Relaxed crystal structures

CaMn3Ge (P6/mmm), relaxed in r2SCAN:
{"group": "P6/mmm", "cell": {"a": 4.223, "c": 13.47}, "sites": [["Ca", "2e", 0, 0, 0.3588], ["Mn", "2c", "1/3", "2/3", 0], ["Mn", "4h", "1/3", "2/3", 0.1967], ["Ge", "2e", 0, 0, 0.1193]]}

CaMn3Ge (P4/nmm), relaxed in r2SCAN:
{"group": "P4/nmm", "origin": 2, "cell": {"a": 4.291, "c": 10.304}, "sites": [["Ca", "2c", 0.25, 0.25, 0.6145], ["Ge", "2c", 0.25, 0.25, 0.3045], ["Mn", "4f", 0.75, 0.25, 0.1524], ["Mn", "2c", 0.25, 0.25, -0.0054]]}

CaMn3Ge (Cm), relaxed in r2SCAN:
{"group": "Cm", "cell": {"a": 12.173, "b": 4.106, "c": 4.13, "beta": 108.2}, "sites": [["Ca", "2a", 0, 0, 0], ["Mn", "2a", 0.2338, 0, 0.7327], ["Mn", "2a", 0.3805, 0, 0.4037], ["Mn", "2a", 0.7421, 0, 0.2068], ["Ge", "2a", 0.5996, 0, 0.5772]]}

CaMn3Ge (Pm), relaxed in r2SCAN:
{"group": "Pm", "cell": {"a": 5.491, "b": 3.955, "c": 5.554, "beta": 118.65}, "sites": [["Ca", "1a", 0, 0, 0], ["Mn", "1b", 0.0038, 0.5, 0.4951], ["Mn", "1b", 0.4951, 0.5, 0.5398], ["Mn", "1b", 0.5085, 0.5, 0.0176], ["Ge", "1a", 0.6591, 0, 0.3565]]}

CaMn3Ge (P4/nmm), relaxed in r2SCAN:
{"group": "P4/nmm", "origin": 2, "cell": {"a": 4.25, "c": 82.502}, "sites": [["Mn", "2a", 0.75, 0.25, 0], ["Mn", "2c", 0.25, 0.25, 0.0193], ["Mn", "2c", 0.25, 0.25, 0.9807], ["Mn", "4f", 0.75, 0.25, 0.0385], ["Mn", "2c", 0.25, 0.25, 0.0578], ["Mn", "2c", 0.25, 0.25, 0.9422], ["Mn", "4f", 0.75, 0.25, 0.0771], ["Mn", "2c", 0.25, 0.25, 0.0963], ["Mn", "2c", 0.25, 0.25, 0.9036], ["Mn", "4f", 0.75, 0.25, 0.1156], ["Mn", "2c", 0.25, 0.25, 0.135], ["Mn", "2c", 0.25, 0.25, 0.8651], ["Mn", "4f", 0.75, 0.25, 0.1551], ["Mn", "4f", 0.75, 0.25, 0.2413], ["Mn", "4f", 0.75, 0.25, 0.3275], ["Mn", "4f", 0.75, 0.25, 0.4137], ["Mn", "2b", 0.75, 0.25, 0.5], ["Ge", "2c", 0.25, 0.25, 0.1738], ["Ge", "2c", 0.25, 0.25, 0.26], ["Ge", "2c", 0.25, 0.25, 0.3463], ["Ge", "2c", 0.25, 0.25, 0.4325], ["Ge", "2c", 0.25, 0.25, 0.5188], ["Ge", "2c", 0.25, 0.25, 0.6051], ["Ge", "2c", 0.25, 0.25, 0.6913], ["Ge", "2c", 0.25, 0.25, 0.7775], ["Ca", "2c", 0.25, 0.25, 0.2126], ["Ca", "2c", 0.25, 0.25, 0.2988], ["Ca", "2c", 0.25, 0.25, 0.385], ["Ca", "2c", 0.25, 0.25, 0.4713], ["Ca", "2c", 0.25, 0.25, 0.5575], ["Ca", "2c", 0.25, 0.25, 0.6438], ["Ca", "2c", 0.25, 0.25, 0.73], ["Ca", "2c", 0.25, 0.25, 0.8165]]}

CaMn3Ge (I4/mmm), relaxed in r2SCAN:
{"group": "I4/mmm", "cell": {"a": 4.299, "c": 20.565}, "sites": [["Mn", "2a", 0, 0, 0], ["Mn", "2b", 0, 0, 0.5], ["Mn", "8g", 0, 0.5, 0.0763], ["Ge", "4e", 0, 0, 0.1521], ["Ca", "4e", 0, 0, 0.3064]]}

CaMn3Ge (I4/mmm), relaxed in r2SCAN:
{"group": "I4/mmm", "cell": {"a": 4.284, "c": 164.456}, "sites": [["Mn", "4c", 0, 0.5, 0], ["Mn", "4e", 0, 0, 0.0097], ["Mn", "4e", 0, 0, 0.4903], ["Mn", "8g", 0, 0.5, 0.0195], ["Mn", "4e", 0, 0, 0.0291], ["Mn", "4e", 0, 0, 0.4708], ["Mn", "8g", 0, 0.5, 0.0388], ["Mn", "4e", 0, 0, 0.0487], ["Mn", "4e", 0, 0, 0.4515], ["Mn", "8g", 0, 0.5, 0.0584], ["Mn", "4e", 0, 0, 0.0678], ["Mn", "4e", 0, 0, 0.4319], ["Mn", "8g", 0, 0.5, 0.0775], ["Mn", "8g", 0, 0.5, 0.1209], ["Mn", "8g", 0, 0.5, 0.164], ["Mn", "8g", 0, 0.5, 0.207], ["Mn", "4d", 0, 0.5, 0.25], ["Ge", "4e", 0, 0, 0.0871], ["Ge", "4e", 0, 0, 0.1303], ["Ge", "4e", 0, 0, 0.1733], ["Ge", "4e", 0, 0, 0.2163], ["Ge", "4e", 0, 0, 0.2594], ["Ge", "4e", 0, 0, 0.3024], ["Ge", "4e", 0, 0, 0.3454], ["Ge", "4e", 0, 0, 0.3884], ["Ca", "4e", 0, 0, 0.1066], ["Ca", "4e", 0, 0, 0.1497], ["Ca", "4e", 0, 0, 0.1927], ["Ca", "4e", 0, 0, 0.2357], ["Ca", "4e", 0, 0, 0.2787], ["Ca", "4e", 0, 0, 0.3217], ["Ca", "4e", 0, 0, 0.3647], ["Ca", "4e", 0, 0, 0.4078]]}

CaMn3Ge (C2), relaxed in r2SCAN:
{"group": "C2", "cell": {"a": 9.665, "b": 5.614, "c": 21.024, "beta": 99.12}, "sites": [["Ca", "4c", 0.0336, 0, 0.1013], ["Ca", "4c", 0.1002, 0.9895, 0.2902], ["Ca", "4c", 0.1582, 0.0023, 0.4711], ["Mn", "2a", 0, 0.4799, 0], ["Mn", "2b", 0, 0.5152, 0.5], ["Mn", "4c", 0.0647, 0.4903, 0.1979], ["Mn", "4c", 0.1123, 0.2512, 0.6137], ["Mn", "4c", 0.1183, 0.7488, 0.605], ["Mn", "4c", 0.1278, 0.4995, 0.8998], ["Mn", "4c", 0.1331, 0.4866, 0.3907], ["Mn", "4c", 0.1821, 0.2523, 0.7963], ["Mn", "4c", 0.1879, 0.7527, 0.8066], ["Mn", "4c", 0.241, 0.2421, 0.0048], ["Ge", "4c", 0.071, 0.5342, 0.7071], ["Ge", "4c", 0.205, 0.5351, 0.1005], ["Ge", "4c", 0.2314, 0.9829, 0.7057]]}

CaMn3Ge (Pmma), relaxed in r2SCAN:
{"group": "Pmma", "cell": {"a": 4.285, "b": 4.321, "c": 40.857}, "sites": [["Ca", "2e", 0.25, 0, 0.0355], ["Ca", "2e", 0.25, 0, 0.2093], ["Ca", "2f", 0.25, 0.5, 0.7331], ["Ca", "2f", 0.25, 0.5, 0.9052], ["Mn", "2e", 0.25, 0, 0.3644], ["Mn", "2e", 0.25, 0, 0.4416], ["Mn", "2e", 0.25, 0, 0.5191], ["Mn", "2e", 0.25, 0, 0.5977], ["Mn", "2e", 0.25, 0, 0.6743], ["Mn", "2e", 0.25, 0, 0.8483], ["Mn", "2f", 0.25, 0.5, 0.1517], ["Mn", "2f", 0.25, 0.5, 0.3257], ["Mn", "2f", 0.25, 0.5, 0.4024], ["Mn", "2f", 0.25, 0.5, 0.4811], ["Mn", "2f", 0.25, 0.5, 0.5578], ["Mn", "2f", 0.25, 0.5, 0.6367], ["Ge", "2e", 0.25, 0, 0.1141], ["Ge", "2e", 0.25, 0, 0.2873], ["Ge", "2f", 0.25, 0.5, 0.8109], ["Ge", "2f", 0.25, 0.5, 0.9813]]}
